Relaxed surfaces of Mg3ZnO4 (Cm)

Miller indices refer to the conventional cell with roughly a = 11.8 Å, b = 3.3 Å, c = 5.7 Å, beta = 118.8°. A slab's termination, or an adsorbate's site, needn't be the most stable one. Unless it was free, the lattice is the bulk crystal's, which may come from another functional.

A (11-1) slab (12 Mg, 16 O and 4 Zn atoms), relaxed in r2SCAN with the first 16 atoms held:
32
Lattice="6.0537 0 0 -2.5292 5.5022 0 0 0 23.7802" pbc="T T F"
Zn 2.994 0.009 10.007
O 1.317 1.093 10.003
Mg -1.262 2.766 9.994
O 3.128 3.824 9.998
O 4.375 1.085 10.943
Mg 1.775 2.759 10.939
O 0.096 3.817 10.949
Mg 3.508 5.501 10.953
Zn 3.879 1.391 12.841
O 2.202 2.475 12.836
Mg -0.377 4.147 12.827
O -2.04 5.205 12.831
Mg 0.869 1.38 13.787
O -0.793 2.466 13.777
Mg 2.661 4.14 13.773
O 0.981 5.198 13.782
O -2.188 5.285 7.247
Mg 3.96 1.347 7.313
O 2.392 2.356 7.251
Zn -0.642 4.292 7.494
Mg 0.936 1.437 8.048
O -0.74 2.481 8.101
Mg 2.612 4.058 8.066
O 0.964 5.142 8.094
Mg 3.109 0.124 15.699
O 1.43 1.164 15.677
Zn 4.725 2.655 15.74
O 3.031 3.757 15.691
Mg 1.441 2.937 16.381
Mg -2.335 5.396 16.44
O -0.138 4.004 16.527
O 4.635 0.933 16.554

A (010) slab (21 Mg, 28 O and 7 Zn atoms), relaxed in r2SCAN:
56
Lattice="5.6546 0 0 0.0043 10.1951 0 0 0 24.1431" pbc="T T F"
O 3.793 0.637 7.195
O 0.028 3.149 7.16
O 3.793 5.621 7.199
O 0.018 8.22 7.179
Mg 3.894 2.512 7.292
Mg 5.603 5.035 7.288
Mg 5.536 10.114 7.252
Zn 3.974 7.48 7.433
Zn 0.953 2.519 8.746
Mg 2.841 0.015 8.753
O 0.941 0.519 8.769
O 2.838 3.122 8.798
Mg 2.811 5.091 8.786
O 0.95 5.689 8.804
Mg 0.974 7.658 8.775
O 2.846 8.224 8.813
Mg 5.644 0.018 10.428
O 3.759 0.572 10.43
Mg 3.759 2.541 10.442
O 0.003 3.098 10.427
Mg 0.021 5.085 10.441
O 3.777 5.624 10.432
O 0.031 8.222 10.427
Zn 3.809 7.622 10.458
O 0.944 0.522 12.072
Zn 0.954 2.521 12.072
O 2.836 3.126 12.072
Mg 2.821 5.108 12.072
O 0.943 5.677 12.072
Mg 0.942 7.65 12.072
O 2.835 8.203 12.072
Mg 2.847 10.19 12.072
Mg 5.644 0.018 13.715
O 3.759 0.572 13.713
Mg 3.759 2.541 13.701
O 0.003 3.098 13.716
Mg 0.021 5.085 13.702
O 3.777 5.624 13.711
Zn 3.809 7.622 13.685
O 0.031 8.222 13.716
O 2.838 3.122 15.345
O 0.95 5.689 15.339
O 2.846 8.224 15.33
Mg 2.841 0.015 15.39
O 0.941 0.519 15.374
Zn 0.953 2.519 15.397
Mg 2.811 5.091 15.357
Mg 0.974 7.658 15.368
Zn 3.974 7.48 16.71
O 3.793 0.637 16.948
Mg 3.894 2.512 16.851
Mg 5.603 5.035 16.855
O 3.793 5.621 16.945
Mg 5.536 10.114 16.891
O 0.028 3.149 16.983
O 0.018 8.22 16.964

A (10-1) slab (12 Mg, 16 O and 4 Zn atoms), relaxed in r2SCAN with the first 16 atoms held:
32
Lattice="3.2744 0 0 0 10.1951 0 0 0 23.7693" pbc="T T F"
Mg 1.637 0.014 10.015
O 1.637 1.999 9.995
Mg 1.637 5.091 9.987
O 1.637 7.076 10.006
O 0 4.578 10.946
Mg 0 7.652 10.927
O 0 9.623 10.935
Zn 0 2.581 10.955
O 0 1.977 12.833
Mg 0 5.11 12.842
O 0 7.095 12.822
Mg 0 10.187 12.815
Mg 1.637 2.553 13.755
O 1.637 4.525 13.763
Zn 1.637 7.677 13.782
O 1.637 9.674 13.773
O 0 1.953 7.233
O 0 7.109 7.19
Mg 0 0.08 7.345
Mg 0 5.232 7.361
Mg 1.637 2.539 8.044
O 1.637 4.534 8.074
Zn 1.637 7.65 8.066
O 1.637 9.652 8.105
O 1.637 1.975 15.668
Mg 1.637 5.086 15.684
O 1.637 7.042 15.675
Mg 1.637 10.185 15.745
Zn 0 2.726 16.335
Mg 0 7.723 16.387
O 0 4.562 16.536
O 0 9.575 16.51

A (31-3) slab (21 Mg, 28 O and 7 Zn atoms), relaxed in r2SCAN with the first 24 atoms held:
56
Lattice="7.6217 0 0 0.8045 7.5807 0 0 0 24.1472" pbc="T T F"
Mg 0.017 0.005 10.429
Mg 4.523 0.647 10.427
O 6.305 1.475 10.446
O 3.202 2.11 10.434
O 2.887 5.284 10.436
O 7.376 5.936 10.443
Mg 4.207 3.801 10.453
Zn 1.086 4.448 10.451
O 1.06 0.253 12.077
Mg 2.128 1.902 12.063
Mg 6.633 2.544 12.061
O 0.793 3.372 12.079
O 5.312 4.008 12.068
Mg 6.317 5.699 12.087
Zn 3.196 6.346 12.084
O 4.997 7.182 12.069
Mg 7.622 0.016 13.72
Zn 4.502 0.662 13.718
O 6.302 1.499 13.703
O 3.17 2.15 13.71
Mg 4.238 3.8 13.696
Mg 1.121 4.442 13.694
O 2.903 5.27 13.713
O 7.422 5.905 13.701
O 6.327 1.506 7.169
O 3.188 2.126 7.205
O 2.907 5.222 7.198
O 7.458 5.885 7.211
Mg 4.119 3.782 7.269
Mg 1.151 4.541 7.3
Mg 8.291 7.576 7.296
Zn 4.57 0.876 7.433
Mg 3.221 6.324 8.75
O 1.091 0.21 8.786
Mg 2.096 1.893 8.797
Zn 6.617 2.553 8.801
O 0.786 3.37 8.804
O 5.277 4.029 8.802
Mg 6.335 5.682 8.761
O 5.006 7.155 8.81
O 1.115 0.215 15.343
O 0.795 3.39 15.337
Mg 3.252 6.342 15.342
O 5.027 7.155 15.347
Mg 2.112 1.906 15.387
Zn 6.616 2.555 15.397
O 5.28 4.042 15.359
Mg 6.344 5.687 15.352
Zn 1.162 4.686 16.732
Mg 4.599 0.767 16.82
Mg 7.56 0.031 16.863
O 3.255 2.079 16.931
Mg 4.081 3.771 16.867
O 2.928 5.281 16.948
O 7.421 5.96 16.945
O 6.347 1.476 16.975
